Relaxed point defects in NaHgCl3 (Pnma)

Each is one defect in a periodic cell, named by the atoms that it adds and removes. Nearby atoms may have rearranged, and its site needn't be the most stable one. Unless it was free, the lattice is the bulk crystal's, which may come from another functional.

S in place of one Cl atom (Cl47Hg16Na16S, charge -1), loosely relaxed in r2SCAN+rVV10:
80
Lattice="8.2135 -8.1312 0 8.2135 8.1312 0 0 0 15.495" pbc="T T T"
Cl 11.255 -4.96 0.923
Cl 3.04 -1.134 0.92
Cl 11.035 -1.007 1.012
Cl 11.035 3.043 1.01
Hg 5.101 1.016 1.223
Cl 7.202 -0.993 1.343
Cl 7.204 3.026 1.341
Cl 7.369 -5.11 1.355
Na 9.275 -3.1 1.43
Hg 5.211 -2.94 1.436
Hg 5.215 4.973 1.436
Na 9.275 5.135 1.43
Cl 7.371 7.147 1.354
Na 9.169 1.018 1.459
Hg 13.818 1.017 1.609
Na 1.562 1.02 1.817
Cl 4.395 1.019 3.515
Cl 4.566 -3.314 3.677
Cl 12.792 -2.78 3.681
Cl 12.597 1.018 3.651
Cl 8.638 -3.038 4.13
Cl 8.634 5.054 4.129
Cl 8.563 -7.127 4.222
Cl 8.56 1.005 4.152
Na 5.217 1.015 6.097
Na 5.227 -3.056 6.227
Na 13.448 1.015 6.173
Na 5.227 5.087 6.233
Hg 9.55 -3.05 6.284
Hg 9.592 1.019 6.262
Hg 9.548 5.087 6.283
Hg 1.338 1.02 6.352
Cl 3.27 -1.006 6.453
Cl 11.469 -1.007 6.507
Cl 3.273 3.038 6.455
Cl 11.467 3.042 6.504
Cl 7.073 -5.092 6.796
Cl 7.043 -1.012 6.76
Cl 15.286 -1.009 6.798
Cl 7.042 3.04 6.761
Cl 9.481 -3.073 8.733
Cl 9.464 1.017 8.734
Cl 9.478 5.111 8.733
Cl 1.293 1.02 8.804
Cl 5.069 -3.082 9.041
Cl 13.286 -3.016 9.046
Cl 13.265 1.019 9.05
Cl 5.048 1.016 9.072
Hg 6.966 -5.097 9.239
Hg 7.015 -1.005 9.182
Hg 15.181 -1.005 9.24
Hg 7.018 3.032 9.183
Na 3.16 -1.021 9.283
Na 3.159 3.056 9.288
Na 11.289 3.058 9.349
Na 11.293 -1.023 9.351
Cl 7.846 -5.122 11.417
Cl 7.84 -1.053 11.364
Cl 7.839 3.105 11.365
Cl 7.844 7.208 11.419
Cl 3.684 -1.597 11.866
Cl 11.988 -0.838 11.92
Cl 11.986 2.87 11.918
Cl 3.688 3.629 11.87
Hg 10.479 -5.493 13.473
Hg 2.264 -0.602 13.472
Na 7.011 -5.096 14.046
Na 7.104 -1.019 14.039
Na 15.22 -0.993 14.047
Na 7.103 3.048 14.04
Cl 9.044 -3.005 14.142
Hg 11.013 -1.079 14.062
Cl 9.065 1.014 14.147
Hg 11.009 3.112 14.061
Cl 9.04 5.04 14.141
Cl 5.24 1.015 14.278
S 9.113 -7.11 14.501
Cl 5.291 -3.094 14.501
Cl 5.298 5.126 14.502
Cl 13.457 1.021 14.622

S in place of one Cl atom (Cl47Hg16Na16S, charge +1), loosely relaxed in r2SCAN+rVV10:
80
Lattice="8.2135 -8.1312 0 8.2135 8.1312 0 0 0 15.495" pbc="T T T"
Cl 2.004 1.872 0.775
Cl 2.898 -1.383 1.008
Cl 11.235 2.757 1.022
Cl 11.12 -1.209 1.076
Cl 7.438 6.775 1.061
Cl 7.071 -5.01 1.343
Cl 7.243 -1.129 1.311
Hg 5.405 0.94 1.33
Cl 7.349 2.857 1.289
Hg 5.289 -3.078 1.411
Hg 13.738 0.847 1.428
Na 9.311 4.713 1.451
Na 9.317 -3.336 1.609
Na 9.276 0.774 1.561
Hg 5.62 5.24 1.646
Cl 12.466 -3.626 3.435
Cl 4.599 0.957 3.554
Cl 4.376 -3.056 3.657
Na 2.581 -0.83 3.672
Cl 13.175 0.355 3.656
Cl 8.997 -6.884 4.021
Cl 8.604 -2.618 4.134
Cl 8.684 1.507 4.138
Cl 8.745 5.483 4.1
Na 13.318 -2.776 5.963
Na 13.35 1.25 6.229
Na 5.171 1.255 6.22
Hg 9.36 -6.863 6.329
Na 5.199 -2.876 6.253
Hg 9.475 -2.872 6.295
Hg 9.481 1.148 6.312
Hg 9.462 5.135 6.339
Cl 11.433 -4.845 6.366
Cl 3.243 -0.852 6.387
Cl 11.415 -0.774 6.472
Cl 11.439 3.265 6.501
Cl 15.271 -0.786 6.71
Cl 7.01 3.312 6.75
Cl 7.049 -4.903 6.792
Cl 7.011 -0.805 6.767
Cl 9.43 -2.869 8.736
Cl 1.257 1.22 8.732
Cl 9.403 1.234 8.76
Cl 9.424 5.298 8.774
Cl 13.253 -2.729 8.934
Cl 5.027 1.222 9.026
Na 11.358 -4.856 9.052
Cl 5.069 -2.893 9.135
Cl 13.252 1.227 9.057
Na 3.146 -0.858 9.192
Hg 7.016 -0.837 9.195
Hg 15.199 -0.838 9.169
Hg 6.902 3.249 9.195
Hg 6.924 -4.95 9.288
Na 11.262 3.244 9.34
Na 11.258 -0.818 9.354
Cl 7.95 -4.863 11.43
Cl 7.809 -0.673 11.389
Cl 7.649 3.563 11.4
Cl 7.816 7.561 11.384
Cl 3.85 3.655 11.577
Cl 3.332 -0.451 11.863
Cl 12.048 2.905 11.901
Cl 12.005 -0.913 12.009
Hg 2.514 2.406 13.002
Na 14.437 -1.648 13.21
Na 6.935 -5.047 13.975
Hg 2.616 -1.272 14.012
Na 7.15 -1.173 13.988
Na 7.092 2.832 14.001
Hg 10.973 -1.407 14.11
Hg 11.088 2.718 14.051
Cl 9.19 4.82 14.101
Cl 9.119 0.848 14.214
Cl 9.08 -3.199 14.301
Cl 5.135 -3.018 14.373
Cl 5.194 0.876 14.42
S 9.392 -6.905 14.531
Cl 13.675 0.816 14.507
Cl 4.974 4.615 14.677

S in place of one Cl atom (Cl47Hg16Na16S, atomic moments summing to 0.7 μB), relaxed in r2SCAN+rVV10:
80
Lattice="8.2135 -8.1312 0 8.2135 8.1312 0 0 0 15.495" pbc="T T T"
Cl 2.935 -1.393 0.997
Cl 2.591 2.304 0.992
Cl 7.363 6.786 1.043
Cl 11.122 -1.207 1.076
Cl 11.158 2.74 1.057
Cl 7.214 -1.158 1.247
Hg 5.116 1.043 1.213
Cl 7.305 2.852 1.267
Cl 7.14 -5.051 1.42
Hg 5.349 -3.019 1.417
Na 9.277 4.746 1.409
Na 9.168 0.721 1.509
Hg 13.834 0.888 1.505
Hg 5.535 5.111 1.544
Na 9.509 -3.513 1.615
Cl 12.561 -3.666 3.491
Cl 4.388 -3.231 3.646
Na 2.673 -0.815 3.629
Cl 4.966 0.647 3.566
Cl 13.152 0.293 3.686
Cl 9.051 -6.87 4.035
Cl 8.641 -2.613 4.087
Cl 8.809 1.555 4.107
Cl 8.753 5.514 4.085
Na 13.355 -2.741 5.968
Na 5.211 -2.816 6.197
Na 5.133 1.316 6.181
Na 13.335 1.266 6.211
Hg 9.366 -6.869 6.343
Hg 9.483 -2.864 6.261
Hg 9.488 1.171 6.314
Hg 9.476 5.167 6.321
Cl 11.435 -4.826 6.408
Cl 3.24 -0.839 6.394
Cl 11.41 -0.779 6.495
Cl 11.446 3.293 6.519
Cl 7.009 -0.756 6.741
Cl 15.26 -0.77 6.744
Cl 7.003 3.32 6.717
Cl 7.02 -4.885 6.759
Cl 9.433 -6.901 8.747
Cl 9.401 -2.859 8.71
Cl 9.405 1.257 8.756
Cl 9.407 5.326 8.761
Cl 13.241 -2.743 8.942
Cl 5.005 1.225 8.998
Cl 13.23 1.231 9.049
Na 11.307 -4.852 9.112
Cl 5.048 -2.861 9.085
Hg 6.894 -4.936 9.244
Hg 15.158 -0.855 9.21
Na 3.107 -0.824 9.236
Hg 6.982 -0.835 9.175
Hg 6.893 3.232 9.161
Na 11.255 3.307 9.335
Na 11.244 -0.819 9.412
Cl 7.846 -4.788 11.406
Cl 7.791 -0.682 11.367
Cl 7.658 3.536 11.36
Cl 7.817 7.6 11.4
Cl 3.838 3.531 11.651
Cl 3.444 -0.863 11.873
Cl 11.895 2.798 11.893
Cl 12.095 -0.973 12.029
Hg 2.439 2.369 13.087
Na 14.548 -1.517 13.401
Na 7.073 -1.205 13.986
Hg 2.168 -1.03 13.977
Na 7.094 2.814 13.982
Na 7.028 -5.072 14.053
Hg 10.923 -1.326 14.096
Hg 11.157 2.814 14.129
Cl 9.112 4.84 14.097
Cl 9.111 0.83 14.184
Cl 9.081 -3.172 14.273
Cl 5.21 0.858 14.3
Cl 5.157 -3.157 14.389
S 9.241 -6.963 14.5
Cl 13.63 0.875 14.555
Cl 5.008 4.631 14.606

S in place of one Cl atom (Cl47Hg16Na16S, charge +2, atomic moments summing to 0.7 μB), loosely relaxed in r2SCAN+rVV10:
80
Lattice="8.2135 -8.1312 0 8.2135 8.1312 0 0 0 15.495" pbc="T T T"
S 1.801 1.657 0.044
Cl 2.799 -0.821 0.687
Cl 11.411 2.573 1.012
Cl 7.549 6.669 0.958
Cl 7.088 -5.037 1.225
Cl 11.205 -1.327 1.183
Cl 7.346 -1.217 1.255
Cl 7.512 2.879 1.322
Hg 13.708 0.795 1.382
Hg 5.62 0.964 1.362
Hg 5.415 -3.116 1.472
Cl 2.779 2.663 1.474
Na 9.205 -3.231 1.612
Na 9.4 0.716 1.658
Na 9.663 4.67 1.673
Hg 5.908 5.346 1.996
Cl 3.974 -3.001 3.398
Na 2.504 -0.611 3.516
Cl 4.461 4.324 3.498
Cl 13.506 0.178 3.649
Cl 4.939 0.606 3.612
Cl 8.902 -6.77 4.001
Cl 8.425 -2.674 4.144
Cl 8.664 5.613 4.115
Cl 8.739 1.563 4.152
Na 5.1 -2.782 6.076
Na 13.238 -2.78 6.127
Na 13.233 1.276 6.186
Na 5.092 1.357 6.229
Hg 9.276 -6.824 6.307
Hg 9.369 -2.816 6.29
Cl 3.154 -0.778 6.322
Hg 9.427 5.208 6.342
Cl 11.326 -4.8 6.387
Cl 11.339 -0.78 6.416
Hg 9.393 1.224 6.368
Cl 11.393 3.344 6.443
Cl 6.926 -4.865 6.734
Cl 15.184 -0.776 6.751
Cl 6.939 -0.74 6.76
Cl 6.972 3.372 6.758
Cl 9.373 -6.913 8.71
Cl 9.339 -2.783 8.732
Cl 9.371 1.303 8.79
Cl 9.402 5.325 8.792
Cl 4.953 1.304 8.997
Cl 13.166 1.257 9.026
Na 11.176 -4.819 9.094
Cl 4.989 -2.814 9.085
Cl 13.181 -2.773 9.1
Hg 6.849 -4.911 9.205
Na 3.109 -0.786 9.167
Hg 6.944 -0.826 9.183
Hg 15.237 -0.75 9.159
Hg 6.865 3.212 9.204
Na 11.22 -0.787 9.259
Na 11.293 3.277 9.31
Cl 7.921 -4.751 11.306
Cl 7.635 -0.46 11.388
Cl 7.612 3.601 11.429
Cl 15.682 -0.672 11.467
Cl 3.785 3.398 11.622
Cl 3.276 -0.238 11.91
Cl 11.667 -0.856 12.019
Cl 12.144 3.182 11.983
Na 5.588 5.53 12.001
Hg 2.583 -1.9 13.379
Na 6.476 -5.06 13.53
Hg 3.01 2.509 13.648
Na 7.243 -1.295 13.932
Hg 11.188 2.175 13.944
Na 7.22 2.859 14.071
Hg 11.148 -1.658 14.235
Cl 9.13 -3.356 14.276
Cl 9.152 0.752 14.302
Cl 9.436 4.558 14.326
Cl 5.082 -2.898 14.436
Cl 5.43 0.881 14.433
Cl 13.676 0.683 14.462
Cl 4.981 4.548 14.644

One interstitial H atom (Cl48HHg16Na16, charge +1), loosely relaxed in r2SCAN+rVV10:
81
Lattice="8.2135 -8.1312 0 8.2135 8.1312 0 0 0 15.495" pbc="T T T"
Cl 10.994 -5.14 1.004
Cl 11.033 -1.023 0.992
Cl 2.811 -0.943 0.988
Cl 11.033 3.067 1.005
Na 9.06 -7.138 1.349
Cl 7.212 -5.057 1.327
Cl 7.182 7.068 1.27
Cl 7.235 -0.989 1.354
Hg 5.336 1.03 1.423
Cl 7.25 3.046 1.354
Hg 5.269 -3.047 1.483
Na 9.178 -3.041 1.463
Hg 13.466 1.025 1.456
Hg 5.28 5.068 1.459
Na 9.209 5.119 1.499
Na 9.203 1.025 1.612
Cl 12.6 -3.161 3.631
Cl 12.622 0.984 3.647
Cl 4.367 -2.925 3.652
Cl 4.554 0.981 3.681
Cl 8.428 -7.336 3.969
Cl 8.795 -3.359 4.135
Cl 8.664 5.188 4.147
Cl 8.373 0.981 4.234
Hg 2.129 1.255 5.235
Na 5.341 5.217 6.134
Na 5.193 -3.11 6.194
Na 5.604 0.998 6.194
Hg 9.642 0.984 6.24
Na 13.435 1.052 6.235
Hg 9.513 5.192 6.33
Hg 9.438 -3.093 6.363
Cl 11.447 -1.018 6.446
Cl 3.269 -0.805 6.535
Cl 3.447 2.918 6.471
Cl 11.393 3.024 6.488
Cl 7.068 -5.098 6.749
Cl 7.114 -1.176 6.81
Cl 15.335 -0.878 6.783
Cl 7.158 3.178 6.796
Cl 9.394 0.927 8.743
Cl 9.543 -3.188 8.756
Cl 9.527 5.204 8.754
Cl 4.925 -3.054 9.037
Cl 13.289 -3.045 8.997
Cl 5.231 0.994 9.075
Cl 13.186 1.029 9.081
Cl 1.337 1.13 9.056
Hg 6.655 -4.961 9.194
Hg 15.201 -0.975 9.176
Na 3.309 3.051 9.245
Hg 7.091 3.165 9.235
Na 11.278 -1.052 9.301
Hg 7.083 -0.992 9.255
Na 3.158 -0.932 9.394
Na 11.128 3.002 9.366
H 8.955 -6.463 10.189
Cl 7.851 -5.404 11.239
Cl 7.857 -1.477 11.411
Cl 7.984 2.978 11.385
Cl 7.813 6.99 11.372
Cl 3.844 -1.075 11.95
Cl 11.987 -1.036 11.909
Cl 3.646 2.989 11.882
Cl 12.011 3.064 11.914
Na 15.218 -1.044 13.942
Na 7.101 -5.062 13.987
Hg 2.76 -0.995 14.038
Na 7.077 -0.985 13.984
Hg 10.976 -1.002 14.035
Na 7.119 3.06 13.985
Hg 10.993 3.061 14.046
Cl 9.022 -7.144 14.075
Hg 11.004 -5.085 14.072
Cl 9.059 -3.065 14.172
Cl 9.068 1.022 14.201
Cl 9.074 5.103 14.182
Cl 13.463 1.041 14.525
Cl 5.24 1.051 14.476
Cl 5.216 5.023 14.515
Cl 5.257 -3.038 14.55

One interstitial H atom (Cl48HHg16Na16, charge -1), loosely relaxed in r2SCAN+rVV10:
81
Lattice="8.2135 -8.1312 0 8.2135 8.1312 0 0 0 15.495" pbc="T T T"
Cl 10.999 -5.083 0.951
Cl 2.805 -1.008 1.009
Cl 11.02 -1.026 1.009
Cl 11.004 3.051 1.018
Cl 7.204 -5.084 1.335
Cl 7.251 3.047 1.277
Cl 7.191 -0.981 1.39
Hg 5.303 1.069 1.424
Hg 5.302 5.023 1.426
Cl 7.189 7.079 1.389
Na 9.164 -7.125 1.532
Hg 5.261 -3.042 1.492
Na 9.163 -3.041 1.533
Hg 13.473 1.002 1.49
Na 9.169 1.014 1.562
Na 9.165 5.084 1.564
Cl 12.605 -3.086 3.594
Cl 4.394 1.047 3.594
Cl 4.413 -3.072 3.68
Cl 12.634 1.048 3.681
Cl 8.637 -7.018 4.161
Cl 8.64 -3.154 4.162
Cl 8.375 1.106 4.192
Cl 8.368 4.979 4.194
Na 5.407 0.979 6.089
Na 5.423 5.104 6.084
Na 5.101 -3.11 6.31
Hg 9.603 -3.123 6.315
Cl 3.187 -1.046 6.347
Cl 11.411 -0.994 6.342
Hg 9.461 0.96 6.284
Hg 1.386 1.092 6.315
Na 13.313 1.076 6.313
Hg 9.456 5.131 6.287
Cl 3.391 3.048 6.411
Cl 11.318 3.051 6.526
Cl 7.075 -1.213 6.731
Cl 15.288 -0.822 6.73
Cl 6.993 -5.083 6.82
Cl 7.112 3.039 7.069
Cl 9.402 0.844 8.721
Cl 9.398 5.25 8.727
Cl 9.55 -3.144 8.759
Cl 13.253 -2.818 8.821
Cl 5.033 0.78 8.824
Cl 1.333 1.116 8.758
Cl 4.953 -3.107 9.119
Cl 13.171 1.076 9.12
Hg 6.952 -1.095 9.184
Na 11.291 -1.017 9.25
Hg 15.168 -0.94 9.181
Na 3.39 3.049 9.238
Hg 6.904 -5.08 9.267
Na 3.072 -1.014 9.253
Na 10.996 3.047 9.524
Hg 6.87 3.046 9.55
Cl 8.717 3.039 11.247
Cl 7.887 -5.068 11.401
Cl 7.805 -1.095 11.379
Cl 5.168 3.048 11.411
Cl 7.801 7.215 11.379
Cl 11.897 -1.095 11.909
Cl 3.68 -0.96 11.913
Cl 12.18 3.052 12.008
H 10.926 -5.079 12.405
Na 7.096 3.048 13.477
Na 7.017 -5.083 13.972
Hg 10.935 -5.084 14.014
Hg 10.835 -1.1 14.025
Na 15.192 -1.065 13.987
Na 6.977 -0.969 13.987
Hg 2.623 -0.935 14.028
Hg 10.926 3.051 14.024
Cl 9.039 1.027 14.214
Cl 9.035 5.068 14.215
Cl 8.848 -7.27 14.288
Cl 8.847 -2.896 14.289
Cl 5.232 1.074 14.485
Cl 5.234 5.022 14.488
Cl 5.188 -3.018 14.566
Cl 13.401 0.982 14.563

One interstitial H atom (Cl48HHg16Na16, atomic moments summing to 0.7 μB), loosely relaxed in r2SCAN+rVV10:
81
Lattice="8.2135 -8.1312 0 8.2135 8.1312 0 0 0 15.495" pbc="T T T"
Cl 2.769 -1.024 0.975
Cl 10.985 -0.999 0.984
Cl 10.989 3.056 0.978
Cl 7.171 -5.073 1.309
Cl 7.196 -1.021 1.325
Cl 7.21 3.053 1.322
Cl 7.195 7.118 1.329
Cl 10.997 -5.075 1.39
Hg 5.294 -3.011 1.478
Na 9.165 1.019 1.507
Hg 13.513 0.969 1.483
Hg 5.231 1.071 1.466
Hg 5.223 5.023 1.478
Na 9.16 5.082 1.506
Na 9.157 -7.119 1.597
Na 9.159 -3.039 1.593
Cl 4.335 -3.113 3.626
Cl 12.561 1.148 3.628
Cl 12.686 -2.732 3.667
Cl 4.471 0.75 3.66
Cl 8.528 0.888 4.133
Cl 8.514 5.09 4.135
Cl 8.489 -7.115 4.193
Cl 8.492 -3.13 4.192
Na 5.211 -3.056 6.191
Na 5.269 0.994 6.193
Hg 9.561 0.99 6.239
Na 13.424 1.016 6.187
Na 5.287 5.087 6.193
Hg 9.554 5.111 6.24
Hg 9.558 -3.065 6.281
Hg 1.344 1.05 6.284
Cl 3.29 3.046 6.349
Cl 3.244 -1.012 6.428
Cl 11.468 -1.037 6.433
Cl 11.42 3.042 6.452
Cl 7.093 3.027 6.713
Cl 7.025 -5.09 6.815
Cl 7.061 -1.081 6.772
Cl 15.283 -0.968 6.766
Cl 9.544 -3.086 8.733
Cl 9.471 0.964 8.695
Cl 1.325 1.055 8.734
Cl 9.471 5.12 8.696
Cl 13.34 -3.037 8.961
Cl 5.116 0.992 8.969
Cl 5.017 -3.077 9.069
Cl 13.239 1.033 9.064
Na 3.23 3.048 9.144
Hg 7.083 3.022 9.149
Hg 7.019 -1.087 9.199
Na 3.137 -1.023 9.236
Na 11.361 -1.018 9.241
Hg 15.239 -0.981 9.194
Hg 6.975 -5.095 9.253
Na 11.239 3.038 9.292
Cl 8.036 3.063 11.289
Cl 7.924 -5.06 11.399
Cl 7.827 -1.039 11.394
Cl 7.823 7.177 11.394
Cl 4.54 3.111 11.621
Cl 11.858 -1.224 11.892
Cl 3.626 -0.737 11.884
Cl 11.947 3.056 11.901
H 3.576 3.025 12.529
Na 6.962 -5.081 13.946
Na 7.031 3.049 13.879
Na 15.187 -1.075 13.99
Hg 2.686 -1.005 14.026
Na 6.994 -0.977 13.994
Hg 10.907 -1.021 14.035
Hg 10.969 3.048 14.039
Cl 9.004 1.022 14.164
Cl 9.004 5.085 14.156
Cl 8.881 -7.17 14.274
Hg 10.688 -5.098 14.289
Cl 8.906 -2.996 14.266
Cl 5.171 -3.002 14.514
Cl 13.384 0.974 14.522
Cl 5.177 1.082 14.536
Cl 5.166 5.008 14.547
